Tetragonal SrZnIn2Sn from first principles

This crystal was built from SrAgIn2Sn (I4mm; itself a constructed crystal) by replacing Ag by Zn.

r2SCAN: meta-GGA DFT (our DFT code), gave the structure
PBEsol: plane-wave DFT (our DFT code), relaxed for itself

Computing times, on virtual CPUs of a shared AMD EPYC server
Method | k-points | One run
r2SCAN (our DFT code) | 8×8×8 | 53 s on 1 CPU
PBEsol (our DFT code) | 8×8×8 | 38 s on 1 CPU
r2SCAN+rVV10 (VASP) | 8×8×8 | not given
OFR2 (VASP) | 8×8×8 | not given
HSE06 (our DFT code) | 7×7×7 | 90 s on 4 CPUs
One run is the wall time to compute the 5-atom cell from scratch, at fixed geometry with those k-points, plus any analysis of its bands, orbitals and charges, which differs between methods.

The plasma energy is the unscreened one, from the bands' slopes on the Fermi surface, which was sampled on a fine grid of its own, and not on the k-mesh. It is not the plasmon's energy, which is shifted by transitions between bands. Among metals that have been measured, Drude fits to optical data mostly come within 10% of such values for simple and noble metals. They are up to about 40% lower for transition metals and their compounds, and lower still for strongly correlated ones. The mean over directions is a root mean square, and can be far from the value in any one direction: here the values in the basal plane and along c differ by a factor of up to 1.6. The resistivity is only the part that phonons cause in a perfect, ordered crystal, by the Boltzmann equation with harmonic phonons and no thermal expansion. In tests, half of 74 compounds measured 1.1 to 2 times r2SCAN's value, or 1.2 to 2.1 times PBEsol's, in part from their defects. A quarter measured more, carbides often several times as much, and a few about a third less than was computed. The mean over directions is the inverse of the mean conductivity, and is near a polycrystal's value.

data_SrZnIn2Sn
_symmetry_space_group_name_H-M 'I4mm'
_symmetry_Int_Tables_number 107
_cell_length_a 4.785
_cell_length_b 4.785
_cell_length_c 11.615
_cell_angle_alpha 90
_cell_angle_beta 90
_cell_angle_gamma 90
loop_
_atom_site_label
_atom_site_fract_x
_atom_site_fract_y
_atom_site_fract_z
Sr1 0 0 0.9937
Zn1 0 0 0.6201
In1 0 0.5 0.236
Sn1 0 0 0.3941

At 0 K, r2SCAN finds no imaginary vibration in a supercell of 135 atoms, though the machine-learned potential SevenNet-0 finds a vibration that is very soft or unstable.

Method | Formation energy (eV/atom) | Volume per atom (Å³) | Resistivity from phonons at 300 K (mean over directions), in μΩ cm | Drude plasma energy (mean over directions), in eV
r2SCAN | −0.399 | 26.60 | 34.7 | 3.68
PBEsol | −0.343 | 25.90 | 31.6 | 3.78

It has no band gap in r2SCAN. It has none in HSE06 either. r2SCAN-L in the program VASP has no result, as it failed a test of convergence.